Relaxed structures from a DFT study of these cases:
- solid Ga(C4H11N)(Me)Cl2 (C4H11N has SMILES CC(C)(C)N); molecular crystal, 4 formula units per primitive cell, hypothetical packing copied from the Al analogue
- gaseous Ga(C4H11N)(Me)Cl2 (C4H11N has SMILES CC(C)(C)N); 4 formula units per primitive cell, hypothetical packing copied from the Al analogue

They can include metastable forms, forms that only their symmetry keeps from distorting, and reference structures, such as a clean host or a free molecule. Many lattices were held, and may come from another functional.

The crystal (GaC5H14NCl2), relaxed in rev-vdW-DF2 with the lattice free:
{"group": "P2_12_12_1", "cell": {"a": 6.19, "b": 10.145, "c": 15.122}, "sites": [["C", "4a", 0.0139, 0.4658, 0.8409], ["C", "4a", 0.037, 0.6481, 0.0733], ["C", "4a", 0.0679, 0.3704, 0.7657], ["C", "4a", 0.195, 0.5666, 0.8529], ["C", "4a", 0.2032, 0.0323, 0.6764], ["Cl", "4a", 0.0451, 0.3076, 0.1301], ["Cl", "4a", 0.066, 0.0459, 0.9526], ["Ga", "4a", 0.0744, 0.9734, 0.4565], ["H", "4a", 0.0105, 0.171, 0.3582], ["H", "4a", 0.0303, 0.2237, 0.4709], ["H", "4a", 0.0573, 0.7936, 0.74], ["H", "4a", 0.0747, 0.4245, 0.7027], ["H", "4a", 0.1212, 0.8143, 0.5834], ["H", "4a", 0.1382, 0.3343, 0.9341], ["H", "4a", 0.1471, 0.6469, 0.8977], ["H", "4a", 0.1586, 0.4803, 0.3798], ["H", "4a", 0.1671, 0.0414, 0.1831], ["H", "4a", 0.1948, 0.0884, 0.7386], ["H", "4a", 0.2142, 0.648, 0.0685], ["H", "4a", 0.2248, 0.3221, 0.7771], ["H", "4a", 0.2372, 0.6099, 0.7884], ["H", "4a", 0.2478, 0.1012, 0.623], ["N", "4a", 0.004, 0.886, 0.5745]]}

A free molecule (5 C, 2 Cl, 1 Ga, 14 H and 1 N atoms), relaxed in rev-vdW-DF2:
23
pbc="F F F"
H -2.369 0.645 1.765
H -0.996 0.226 2.831
H -2.069 -1.052 2.211
H -0.015 -2.262 1.273
H 1.05 -0.966 1.864
H 1.077 -1.431 0.14
H -0.88 -0.823 -1.38
H -2.023 -1.64 -0.284
H -2.274 0.069 -0.728
H 2.784 -0.577 -1.42
H 2.607 0.255 -2.987
H 1.335 -0.867 -2.441
H 0.545 1.354 1.212
H -0.754 1.763 0.287
Cl -0.372 2.475 -2.415
Cl 2.485 2.836 -0.181
C -1.58 -0.1 1.956
C 0.427 -1.289 1.014
C -1.511 -0.689 -0.49
C -0.681 -0.275 0.726
C 2.062 -0.115 -2.107
N -0.028 1.044 0.416
Ga 1.183 1.416 -1.262
